Relaxed surfaces of Gd2Zr2O7 (Fd-3m)

Miller indices refer to the conventional cell with roughly a = 10.6 Å. A slab's termination, or an adsorbate's site, needn't be the most stable one. Unless it was free, the lattice is the bulk crystal's, which may come from another functional.

A (110) slab (8 Gd, 28 O and 8 Zr atoms), relaxed in r2SCAN with the first 12 atoms held:
44
Lattice="7.4758 0 0 0 10.5723 0 0 0 22.8558" pbc="T T F"
O 4.016 3.965 9.901
O 7.198 3.965 9.901
O 0.278 6.608 9.901
O 3.46 6.608 9.901
Gd 1.869 2.643 10.179
Zr 5.607 2.643 10.179
Zr 1.869 7.929 10.179
Gd 5.607 7.929 10.179
O 4.016 1.322 10.457
O 7.198 1.322 10.457
O 0.278 9.251 10.457
O 3.46 9.251 10.457
Zr 5.607 2.636 6.541
O 0.033 6.59 6.62
O 3.701 6.593 6.624
Gd 5.606 7.524 6.688
O 4.165 3.731 6.878
O 7.051 3.728 6.878
O 5.606 1.454 8.076
Zr 0.075 5.358 8.142
Zr 3.663 5.359 8.144
O 5.606 9.184 8.151
O 5.607 6.188 8.45
O 1.868 8.94 8.413
O 1.869 1.224 8.471
O 1.869 4.587 8.485
Gd 0.123 10.47 8.678
Gd 3.616 10.469 8.679
Gd 3.86 5.184 11.68
Gd 7.353 5.184 11.679
O 1.868 0.903 11.91
O 5.607 3.651 11.943
O 5.607 6.509 11.888
O 5.606 9.871 11.88
Zr 3.813 0.077 12.216
Zr 7.4 0.072 12.216
O 1.868 3.903 12.214
O 1.874 6.753 12.272
O 0.423 9.015 13.486
O 3.309 9.025 13.488
O 3.773 1.312 13.736
O 7.439 1.304 13.737
Gd 1.867 2.24 13.672
Zr 1.87 7.925 13.815

A (110) slab with H2O added as an adsorbate (8 Gd, 2 H, 29 O and 8 Zr atoms), relaxed in r2SCAN with the first 16 atoms held:
47
Lattice="7.4758 0 0 0 10.5723 0 0 0 22.8558" pbc="T T F"
Zr 5.607 2.636 6.541
O 0.033 6.59 6.62
O 3.701 6.593 6.624
Gd 5.606 7.524 6.688
O 4.165 3.731 6.877
O 7.051 3.728 6.877
O 5.606 1.454 8.075
Zr 0.075 5.358 8.142
Zr 3.663 5.359 8.144
O 5.606 9.184 8.151
O 5.607 6.188 8.45
O 1.868 8.94 8.413
O 1.869 1.224 8.471
O 1.869 4.587 8.485
Gd 0.123 10.47 8.678
Gd 3.616 10.469 8.678
O 4.015 3.894 9.805
O 7.208 3.891 9.792
O 0.314 6.569 9.903
O 3.43 6.576 9.885
Gd 1.877 2.745 9.97
Zr 1.879 7.941 10.11
Zr 5.643 2.64 10.316
O 4.048 1.299 10.421
Gd 5.582 8.054 10.391
O 7.105 1.218 10.502
O 0.251 9.163 10.554
O 3.483 9.209 10.554
Gd 3.791 5.164 11.622
Gd 7.38 5.22 11.626
O 1.837 0.876 11.894
O 5.637 3.763 11.953
O 5.543 6.559 12.044
O 5.594 9.813 12.003
O 1.807 3.946 12.082
Zr 3.819 0.188 12.215
O 1.963 6.799 12.198
Zr 7.449 10.501 12.33
H 4.85 6.797 13.356
O 3.813 1.599 13.564
Gd 1.809 2.295 13.573
O 0.422 8.844 13.585
O 3.199 9.342 13.589
O 7.445 1.238 13.772
Zr 2.048 7.906 13.793
O 4.265 6.879 14.238
H 4.655 7.689 14.596

A (110) slab with H2O added as an adsorbate (8 Gd, 2 H, 29 O and 8 Zr atoms), relaxed in r2SCAN with the first 16 atoms held:
47
Lattice="7.4758 0 0 0 10.5723 0 0 0 22.8558" pbc="T T F"
Zr 5.607 2.636 6.541
O 0.033 6.59 6.62
O 3.701 6.593 6.624
Gd 5.606 7.524 6.688
O 4.165 3.731 6.877
O 7.051 3.728 6.877
O 5.606 1.454 8.075
Zr 0.075 5.358 8.142
Zr 3.663 5.359 8.144
O 5.606 9.184 8.151
O 5.607 6.188 8.45
O 1.868 8.94 8.413
O 1.869 1.224 8.471
O 1.869 4.587 8.485
Gd 0.123 10.47 8.678
Gd 3.616 10.469 8.678
O 4.02 3.901 9.815
O 7.177 3.914 9.815
O 0.292 6.592 9.878
O 3.413 6.583 9.867
Gd 1.852 2.767 9.957
Zr 1.85 7.917 10.113
Gd 5.647 7.997 10.332
Zr 5.602 2.635 10.358
O 4.053 1.246 10.467
O 7.195 1.285 10.476
O 0.284 9.212 10.564
O 3.474 9.183 10.572
Gd 3.801 5.232 11.638
Gd 7.38 5.217 11.654
O 5.596 6.5 11.876
O 5.63 9.832 11.929
O 5.582 3.715 12.012
O 1.917 0.835 12.067
O 1.847 3.88 12.092
O 1.854 6.782 12.173
Zr 3.794 10.476 12.202
Zr 7.438 0.037 12.295
O 4.006 1.533 13.627
O 7.344 1.538 13.604
Gd 1.821 2.339 13.602
O 0.408 9.113 13.605
O 3.325 9.11 13.607
H 4.886 1.912 13.761
Zr 1.853 7.891 13.828
O 1.843 6.541 15.334
H 1.757 6.511 16.285

A (110) slab (8 Gd, 28 O and 8 Zr atoms), relaxed in r2SCAN with the first 16 atoms held:
44
Lattice="7.4758 0 0 0 10.5723 0 0 0 22.8558" pbc="T T F"
Zr 5.607 2.636 6.541
O 0.033 6.59 6.62
O 3.701 6.593 6.624
Gd 5.606 7.524 6.688
O 4.165 3.731 6.877
O 7.051 3.728 6.877
O 5.606 1.454 8.075
Zr 0.075 5.358 8.142
Zr 3.663 5.359 8.144
O 5.606 9.184 8.151
O 5.607 6.188 8.45
O 1.868 8.94 8.413
O 1.869 1.224 8.471
O 1.869 4.587 8.485
Gd 0.123 10.47 8.678
Gd 3.616 10.469 8.678
O 4.019 3.892 9.794
O 7.193 3.891 9.791
O 0.336 6.567 9.898
O 3.399 6.566 9.898
Gd 1.867 2.761 9.964
Zr 1.869 7.95 10.097
Zr 5.606 2.639 10.318
Gd 5.608 8.029 10.388
O 4.072 1.255 10.47
O 7.142 1.257 10.472
O 0.264 9.187 10.554
O 3.475 9.185 10.555
Gd 3.827 5.194 11.628
Gd 7.386 5.193 11.626
O 1.87 0.842 11.907
O 5.607 6.495 11.915
O 5.607 3.716 11.974
O 5.607 9.821 11.964
O 1.869 3.898 12.07
Zr 3.8 0.057 12.254
Zr 7.415 0.057 12.253
O 1.869 6.698 12.341
Gd 1.869 2.277 13.573
O 0.423 9.022 13.552
O 3.317 9.022 13.554
O 3.782 1.366 13.707
O 7.431 1.367 13.704
Zr 1.87 7.917 13.848

A (110) slab with NH3 added as an adsorbate (8 Gd, 3 H, 1 N, 28 O and 8 Zr atoms), relaxed in r2SCAN with the first 16 atoms held:
48
Lattice="7.4758 0 0 0 10.5723 0 0 0 22.8558" pbc="T T F"
Zr 5.607 2.636 6.541
O 0.033 6.59 6.62
O 3.701 6.593 6.624
Gd 5.606 7.524 6.688
O 4.165 3.731 6.877
O 7.051 3.728 6.877
O 5.606 1.454 8.075
Zr 0.075 5.358 8.142
Zr 3.663 5.359 8.144
O 5.606 9.184 8.151
O 5.607 6.188 8.45
O 1.868 8.94 8.413
O 1.869 1.224 8.471
O 1.869 4.587 8.485
Gd 0.123 10.47 8.678
Gd 3.616 10.469 8.678
O 4.021 3.894 9.792
O 7.192 3.892 9.789
O 0.327 6.572 9.89
O 3.408 6.572 9.889
Gd 1.868 2.763 9.958
Zr 1.868 7.945 10.096
Zr 5.607 2.64 10.324
Gd 5.607 8.031 10.388
O 4.067 1.258 10.473
O 7.145 1.257 10.474
O 0.272 9.188 10.566
O 3.466 9.187 10.568
Gd 3.824 5.199 11.62
Gd 7.389 5.199 11.619
O 1.869 0.838 11.917
O 5.606 6.5 11.919
O 5.607 3.719 11.977
O 5.607 9.828 11.954
O 1.868 3.896 12.059
Zr 3.802 0.058 12.265
Zr 7.412 0.058 12.267
O 1.869 6.683 12.296
Gd 1.869 2.286 13.557
O 0.397 9.053 13.596
O 3.345 9.051 13.591
O 3.785 1.382 13.714
O 7.43 1.383 13.715
Zr 1.871 7.937 13.796
N 1.91 7.381 16.155
H 1.1 6.903 16.533
H 2.737 6.9 16.49
H 1.924 8.308 16.573

A (110) slab with NH3 added as an adsorbate (8 Gd, 3 H, 1 N, 28 O and 8 Zr atoms), relaxed in r2SCAN with the first 16 atoms held:
48
Lattice="7.4758 0 0 0 10.5723 0 0 0 22.8558" pbc="T T F"
Zr 5.607 2.636 6.541
O 0.033 6.59 6.62
O 3.701 6.593 6.624
Gd 5.606 7.524 6.688
O 4.165 3.731 6.877
O 7.051 3.728 6.877
O 5.606 1.454 8.075
Zr 0.075 5.358 8.142
Zr 3.663 5.359 8.144
O 5.606 9.184 8.151
O 5.607 6.188 8.45
O 1.868 8.94 8.413
O 1.869 1.224 8.471
O 1.869 4.587 8.485
Gd 0.123 10.47 8.678
Gd 3.616 10.469 8.678
O 4.013 3.882 9.798
O 7.21 3.913 9.823
O 0.303 6.574 9.899
O 3.414 6.579 9.87
Gd 1.834 2.765 9.977
Zr 1.857 7.935 10.113
Zr 5.626 2.676 10.331
Gd 5.619 8.01 10.351
O 4.137 1.232 10.507
O 7.141 1.264 10.46
O 0.24 9.187 10.535
O 3.459 9.189 10.587
Gd 3.808 5.209 11.62
Gd 7.394 5.232 11.679
O 1.881 0.877 11.873
O 5.585 6.544 11.948
O 5.598 3.752 11.98
O 5.616 9.765 12.047
O 1.875 3.908 12.063
Zr 3.804 0.089 12.216
Zr 7.431 0.06 12.24
O 1.888 6.769 12.19
H 4.574 8.445 13.403
O 7.387 1.439 13.615
Gd 1.843 2.3 13.592
O 3.698 8.782 13.644
O 0.695 9.166 13.55
O 3.708 1.27 13.752
Zr 1.931 7.807 13.847
N 1.474 6.472 15.409
H 2.12 5.881 15.917
H 0.645 6.551 15.986

A (110) slab with NH3 added as an adsorbate (8 Gd, 3 H, 1 N, 28 O and 8 Zr atoms), relaxed in r2SCAN with the first 16 atoms held:
48
Lattice="7.4758 0 0 0 10.5723 0 0 0 22.8558" pbc="T T F"
Zr 5.607 2.636 6.541
O 0.033 6.59 6.62
O 3.701 6.593 6.624
Gd 5.606 7.524 6.688
O 4.165 3.731 6.877
O 7.051 3.728 6.877
O 5.606 1.454 8.075
Zr 0.075 5.358 8.142
Zr 3.663 5.359 8.144
O 5.606 9.184 8.151
O 5.607 6.188 8.45
O 1.868 8.94 8.413
O 1.869 1.224 8.471
O 1.869 4.587 8.485
Gd 0.123 10.47 8.678
Gd 3.616 10.469 8.678
O 4.113 3.944 9.876
O 7.091 3.934 9.893
O 0.376 6.583 9.899
O 3.312 6.641 9.857
Gd 1.905 2.773 9.968
Gd 5.657 7.812 10.094
Zr 1.78 8.056 10.219
O 3.877 1.337 10.374
O 7.364 9.166 10.385
O 3.887 9.201 10.511
O 0.01 1.4 10.584
Zr 5.625 2.56 10.59
Gd 3.788 5.325 11.623
Gd 7.379 5.25 11.692
O 1.801 9.504 11.816
O 5.606 6.543 11.899
O 1.881 4.051 12.139
Zr 3.776 10.54 12.052
O 5.534 3.74 12.17
O 5.6 0.746 12.297
O 1.831 6.815 12.397
Zr 0.134 0.446 12.525
O 2.266 1.276 12.494
Zr 1.857 8.491 13.499
H 5.027 2.844 13.829
O 3.56 9.414 13.783
O 0.143 1.906 13.888
Gd 2.008 2.793 13.856
O 0.258 9.501 13.928
N 4.482 2.474 14.629
H 4.767 1.495 14.656
H 4.916 2.884 15.45

A (110) slab with NH3 added as an adsorbate (8 Gd, 3 H, 1 N, 28 O and 8 Zr atoms), relaxed in r2SCAN with the first 16 atoms held:
48
Lattice="7.4758 0 0 0 10.5723 0 0 0 22.8558" pbc="T T F"
Zr 5.607 2.636 6.541
O 0.033 6.59 6.62
O 3.701 6.593 6.624
Gd 5.606 7.524 6.688
O 4.165 3.731 6.877
O 7.051 3.728 6.877
O 5.606 1.454 8.075
Zr 0.075 5.358 8.142
Zr 3.663 5.359 8.144
O 5.606 9.184 8.151
O 5.607 6.188 8.45
O 1.868 8.94 8.413
O 1.869 1.224 8.471
O 1.869 4.587 8.485
Gd 0.123 10.47 8.678
Gd 3.616 10.469 8.678
O 4.021 3.824 9.771
O 7.136 3.843 9.782
Gd 1.791 2.802 9.899
O 0.393 6.524 10.004
O 3.3 6.463 9.961
Zr 1.897 7.974 10.163
Zr 5.591 2.553 10.331
Gd 5.717 7.882 10.315
O 3.734 9.091 10.271
O 7.115 1.184 10.5
O 4.042 1.122 10.561
O 0.208 9.161 10.566
Gd 3.81 5.068 11.662
Gd 7.317 5.078 11.796
O 5.559 6.381 11.869
O 5.51 3.594 12.019
O 1.915 3.69 12
Zr 3.668 10.233 12.021
O 1.841 0.652 12.054
O 5.531 9.619 12.172
O 2.537 8.427 12.275
Zr 7.343 10.499 12.361
O 1.194 6.01 13.33
Gd 1.822 2.179 13.55
O 7.311 1.514 13.561
O 3.793 0.93 13.805
Zr 1.622 7.795 13.939
O 0.318 9.203 13.865
H 4.675 1.138 14.137
N 2.9 7.902 15.579
H 3.561 7.216 15.922
H 3.076 8.757 16.092

A (110) slab (8 Gd, 28 O and 8 Zr atoms), relaxed in r2SCAN with the first 16 atoms held:
44
Lattice="7.4758 0 0 0 10.5723 0 0 0 22.8558" pbc="T T F"
Zr 5.607 2.636 6.541
O 0.033 6.59 6.62
O 3.701 6.593 6.624
Gd 5.606 7.524 6.688
O 4.165 3.731 6.877
O 7.051 3.728 6.877
O 5.606 1.454 8.075
Zr 0.075 5.358 8.142
Zr 3.663 5.359 8.144
O 5.606 9.184 8.151
O 5.607 6.188 8.45
O 1.868 8.94 8.413
O 1.869 1.224 8.471
O 1.869 4.587 8.485
Gd 0.123 10.47 8.678
Gd 3.616 10.469 8.678
O 4.018 3.835 9.846
O 7.178 3.857 9.863
Gd 1.894 2.745 10.027
O 0.395 6.486 10.006
O 3.318 6.486 9.989
Zr 1.857 7.954 10.111
Gd 5.659 7.813 10.245
O 3.739 9.066 10.313
Zr 5.615 2.591 10.387
O 0.05 9.094 10.401
O 7.089 1.137 10.535
O 4.1 1.154 10.504
O 1.938 0.986 11.8
Gd 7.346 5.056 11.774
Gd 3.774 5.198 11.843
O 5.623 6.402 11.909
O 1.987 8.94 11.975
Zr 3.663 10.3 11.957
O 5.572 3.612 12.096
O 1.823 3.779 12.205
O 5.549 9.746 12.183
Zr 7.461 10.305 12.243
O 2.411 6.531 13.247
O 7.436 1.235 13.591
Gd 1.827 1.997 13.61
Zr 2.023 8.37 13.873
O 0.221 8.895 13.874
O 3.025 10.229 13.957
